Relaxed structures from a DFT study of F in place of one Ir atom 3.5 Å below the Si-terminated IrSi(011) surface; axes b < a < c

They can include metastable forms, forms that only their symmetry keeps from distorting, and reference structures, such as a clean host or a free molecule. Many lattices were held, and may come from another functional. Learned potentials proposed many of the starting structures, and made any amorphous part.

A slab (1 F, 31 Ir and 32 Si atoms), relaxed in rev-vdW-DF2 with the first 20 atoms held:
64
Lattice="9.0045 0 0 -2.1388 8.7468 0 0 0 24.1" pbc="T T F"
Si 1.628 0.965 5.5
Si 7.384 2.563 5.5
Si 5.061 5.339 5.5
Si 1.812 6.936 5.5
Ir 3.87 0.513 6.288
Ir 8.356 0.492 6.288
Ir 2.784 4.865 6.288
Ir 7.303 4.887 6.288
Ir 0.675 2.987 6.55
Ir 5.194 3.008 6.55
Ir -0.377 7.381 6.55
Ir 4.108 7.36 6.55
Si 6.166 0.937 7.338
Si 2.918 2.535 7.338
Si 0.594 5.311 7.338
Si 6.351 6.908 7.338
Si 2.835 0.018 8.418
Si 8.591 1.615 8.418
Si 6.268 4.391 8.418
Si 3.02 5.989 8.418
Ir -0.469 3.928 9.226
Ir 2.955 8.308 9.232
Ir 3.999 3.921 9.26
Ir -1.573 8.292 9.251
Ir 0.849 6.443 9.427
Ir 1.887 2.044 9.455
Ir 6.409 2.065 9.474
Ir 5.33 6.393 9.463
Si 4.134 1.581 10.24
Si -1.406 5.959 10.203
Si 1.801 4.375 10.265
Si 5.222 8.717 10.269
Si 0.793 0.719 11.333
Si 7.458 3.455 11.33
Si 4.211 5.067 11.371
Si 1.943 7.821 11.375
Ir 0.693 3.013 12.148
Ir -0.363 7.36 12.061
Ir 4.197 7.381 12.146
Ir 5.168 2.995 12.175
Ir 3.099 1.112 12.342
Ir 2.039 5.51 12.329
Ir 6.51 5.492 12.275
Ir 7.59 1.157 12.358
Si -0.236 5.082 13.122
Si 6.451 7.811 13.055
Si 5.312 0.596 13.154
Si 2.972 3.465 13.169
Si 5.472 4.173 14.245
Si -0.064 8.472 14.235
Si -0.38 2.481 14.286
Ir 5.341 6.431 14.806
Ir 2.033 2.166 14.896
Ir 6.297 2.042 14.993
Ir 8.839 0.214 15.108
Ir 0.832 6.329 15.06
Ir 4.307 0.03 15.219
Ir 7.695 4.538 15.162
Si 4.448 8.482 15.618
Si 1.004 4.088 15.707
Si 3.087 6.403 15.717
Si -1.422 6.875 15.782
Si 4.123 2.292 15.878
F 3.22 5.98 17.305

A slab (1 F, 31 Ir and 32 Si atoms), relaxed in rev-vdW-DF2 with the first 20 atoms held:
64
Lattice="9.0045 0 0 -2.1388 8.7468 0 0 0 24.1" pbc="T T F"
Si 1.628 0.965 5.5
Si 7.384 2.563 5.5
Si 5.061 5.339 5.5
Si 1.812 6.936 5.5
Ir 3.87 0.513 6.288
Ir 8.356 0.492 6.288
Ir 2.784 4.865 6.288
Ir 7.303 4.887 6.288
Ir 0.675 2.987 6.55
Ir 5.194 3.008 6.55
Ir -0.377 7.381 6.55
Ir 4.108 7.36 6.55
Si 6.166 0.937 7.338
Si 2.918 2.535 7.338
Si 0.594 5.311 7.338
Si 6.351 6.908 7.338
Si 2.835 0.018 8.418
Si 8.591 1.615 8.418
Si 6.268 4.391 8.418
Si 3.02 5.989 8.418
Ir -0.474 3.929 9.236
Ir 4.003 3.909 9.242
Ir -1.57 8.287 9.247
Ir 2.954 8.303 9.235
Ir 1.883 2.034 9.464
Ir 6.408 2.065 9.461
Ir 0.852 6.433 9.463
Ir 5.319 6.405 9.469
Si 4.143 1.586 10.225
Si -1.411 5.965 10.214
Si 1.801 4.348 10.255
Si 5.226 8.729 10.251
Si 0.763 0.709 11.342
Si 7.437 3.464 11.334
Si 4.176 5.094 11.33
Si 1.89 7.846 11.351
Ir 5.138 3.032 12.133
Ir -0.398 7.377 12.12
Ir 0.657 3.016 12.169
Ir 4.118 7.386 12.177
Ir 3.062 1.131 12.304
Ir 7.558 1.143 12.337
Ir 6.478 5.508 12.252
Ir 1.997 5.504 12.367
Si 2.966 3.452 13.145
Si 6.414 7.822 13.114
Si 5.286 0.681 13.169
Si -0.317 5.053 13.151
Si -0.374 2.46 14.341
Si 5.501 4.112 14.279
Si 3.073 6.648 14.33
Si -0.12 8.539 14.266
Ir 5.39 6.409 14.841
Ir 2.054 2.188 14.878
Ir 6.345 1.957 15.025
Ir 0.805 6.32 14.956
Ir 4.251 0.092 15.204
Ir 8.802 0.194 15.189
Ir 7.688 4.516 15.241
Si 1.039 4.114 15.718
Si -1.365 6.883 15.828
Si 4.364 8.387 15.773
Si 4.135 2.384 15.944
F 4.165 2.983 17.451

A slab (1 F, 31 Ir and 32 Si atoms), relaxed in rev-vdW-DF2 with the first 20 atoms held:
64
Lattice="9.0045 0 0 -2.1388 8.7468 0 0 0 24.1" pbc="T T F"
Si 1.628 0.965 5.5
Si 7.384 2.563 5.5
Si 5.061 5.339 5.5
Si 1.812 6.936 5.5
Ir 3.87 0.513 6.288
Ir 8.356 0.492 6.288
Ir 2.784 4.865 6.288
Ir 7.303 4.887 6.288
Ir 0.675 2.987 6.55
Ir 5.194 3.008 6.55
Ir -0.377 7.381 6.55
Ir 4.108 7.36 6.55
Si 6.166 0.937 7.338
Si 2.918 2.535 7.338
Si 0.594 5.311 7.338
Si 6.351 6.908 7.338
Si 2.835 0.018 8.418
Si 8.591 1.615 8.418
Si 6.268 4.391 8.418
Si 3.02 5.989 8.418
Ir -0.476 3.934 9.233
Ir -1.569 8.278 9.244
Ir 2.961 8.298 9.25
Ir 3.996 3.913 9.256
Ir 6.413 2.067 9.435
Ir 1.881 2.027 9.453
Ir 0.855 6.428 9.483
Ir 5.316 6.405 9.475
Si 4.146 1.585 10.2
Si 1.795 4.345 10.242
Si -1.418 5.969 10.21
Si 5.23 8.735 10.247
Si 0.739 0.716 11.34
Si 7.43 3.491 11.334
Si 4.168 5.116 11.351
Si 1.874 7.856 11.358
Ir 0.665 3.044 12.106
Ir 5.138 3.026 12.051
Ir -0.405 7.399 12.133
Ir 4.109 7.416 12.175
Ir 3.034 1.15 12.251
Ir 7.547 1.182 12.316
Ir 6.462 5.527 12.266
Ir 1.961 5.567 12.373
Si 2.944 3.425 13.083
Si -0.298 5.125 13.133
Si 6.401 7.841 13.112
Si 5.264 0.722 13.16
Si 5.499 4.102 14.214
Si -0.329 2.44 14.298
Si 2.899 6.835 14.347
Si -0.023 8.401 14.307
Ir 1.979 2.037 14.93
Ir 5.34 6.439 14.858
Ir 6.431 1.976 15
Ir 3.193 4.583 15.1
Ir 8.894 0.117 15.175
Ir 4.248 0.153 15.223
Ir 7.74 4.616 15.182
Si 0.948 4.124 15.69
Si 4.397 8.432 15.742
Si 4.209 2.531 15.795
Si -1.584 6.765 16.076
F -1.294 6.899 17.67

A slab (1 F, 31 Ir and 32 Si atoms), relaxed in rev-vdW-DF2 with the first 20 atoms held:
64
Lattice="9.0045 0 0 -2.1388 8.7468 0 0 0 24.1" pbc="T T F"
Si 1.628 0.965 5.5
Si 7.384 2.563 5.5
Si 5.061 5.339 5.5
Si 1.812 6.936 5.5
Ir 3.87 0.513 6.288
Ir 8.356 0.492 6.288
Ir 2.784 4.865 6.288
Ir 7.303 4.887 6.288
Ir 0.675 2.987 6.55
Ir 5.194 3.008 6.55
Ir -0.377 7.381 6.55
Ir 4.108 7.36 6.55
Si 6.166 0.937 7.338
Si 2.918 2.535 7.338
Si 0.594 5.311 7.338
Si 6.351 6.908 7.338
Si 2.835 0.018 8.418
Si 8.591 1.615 8.418
Si 6.268 4.391 8.418
Si 3.02 5.989 8.418
Ir -0.472 3.938 9.197
Ir -1.565 8.287 9.239
Ir 2.921 8.346 9.16
Ir 4.013 3.947 9.265
Ir 6.447 2.052 9.434
Ir 5.298 6.438 9.449
Ir 1.929 2.022 9.513
Ir 0.834 6.423 9.487
Si 4.178 1.633 10.269
Si 7.547 5.927 10.281
Si 5.235 8.718 10.313
Si 1.803 4.328 10.365
Si 2.316 7.385 11.194
Si 0.838 0.593 11.356
Si 7.647 3.347 11.351
Si 4.378 4.973 11.409
F 1.381 8.651 12.008
Ir 5.287 2.796 12.078
Ir -0.33 7.315 12.246
Ir 0.894 2.829 12.294
Ir 7.713 1.049 12.428
Ir 6.736 5.341 12.44
Ir 4.345 7.232 12.369
Ir 2.176 5.362 12.543
Si 3.165 3.065 13.127
Si -0.107 4.853 13.324
Si 6.583 7.739 13.287
Si 5.524 0.717 13.352
Si 5.697 3.879 14.322
Si 3.238 6.666 14.45
Si -0.173 2.237 14.451
Si 0.027 8.257 14.468
Ir 2.161 1.844 14.989
Ir 5.582 6.239 15.016
Ir 3.428 4.351 15.142
Ir 0.995 6.131 15.163
Ir 6.607 1.772 15.277
Ir 2.27 8.713 15.297
Ir 7.881 4.291 15.399
Ir 6.85 8.732 15.41
Si 4.377 2.323 15.886
Si 1.176 3.841 15.889
Si 4.555 8.215 15.938
Si -1.209 6.624 15.962

A slab (1 F, 31 Ir and 32 Si atoms), relaxed in rev-vdW-DF2 with the first 20 atoms held:
64
Lattice="9.0045 0 0 -2.1388 8.7468 0 0 0 24.1" pbc="T T F"
Si 1.628 0.965 5.5
Si 7.384 2.563 5.5
Si 5.061 5.339 5.5
Si 1.812 6.936 5.5
Ir 3.87 0.513 6.288
Ir 8.356 0.492 6.288
Ir 2.784 4.865 6.288
Ir 7.303 4.887 6.288
Ir 0.675 2.987 6.55
Ir 5.194 3.008 6.55
Ir -0.377 7.381 6.55
Ir 4.108 7.36 6.55
Si 6.166 0.937 7.338
Si 2.918 2.535 7.338
Si 0.594 5.311 7.338
Si 6.351 6.908 7.338
Si 2.835 0.018 8.418
Si 8.591 1.615 8.418
Si 6.268 4.391 8.418
Si 3.02 5.989 8.418
Ir -0.482 3.93 9.203
Ir -1.563 8.293 9.245
Ir 3.999 3.937 9.251
Ir 2.95 8.302 9.283
Ir 6.418 2.052 9.429
Ir 0.8 6.438 9.409
Ir 1.887 2.058 9.458
Ir 5.321 6.419 9.457
Si 7.547 5.92 10.23
Si 7.399 0.001 10.271
Si 4.131 1.621 10.3
Si 1.791 4.371 10.327
Si 7.59 3.374 11.334
Si 1.841 7.551 11.332
Si 0.896 0.599 11.378
Si 4.262 5.049 11.368
F 3.533 0.584 11.702
Ir 5.275 2.907 12.051
Ir -0.379 7.164 12.132
Ir 4.082 7.415 12.126
Ir 0.824 2.878 12.241
Ir 6.531 5.38 12.345
Ir 7.712 1.045 12.408
Ir 2.137 5.36 12.521
Si 3.134 3.16 13.094
Si 6.461 7.675 13.198
Si 5.49 0.813 13.284
Si -0.208 4.926 13.267
Si 0.069 8.329 14.224
Si 5.696 3.932 14.296
Si 3.274 6.718 14.328
Si -0.19 2.297 14.4
Ir 2.15 1.895 14.91
Ir 3.433 4.405 15.133
Ir 1.002 6.199 15.083
Ir 5.581 6.262 15.056
Ir 4.397 0.016 15.216
Ir 6.595 1.826 15.238
Ir 8.996 0.019 15.256
Ir 7.882 4.345 15.366
Si 4.358 2.355 15.842
Si 1.178 3.917 15.809
Si 4.555 8.268 15.846
Si -1.165 6.724 15.858
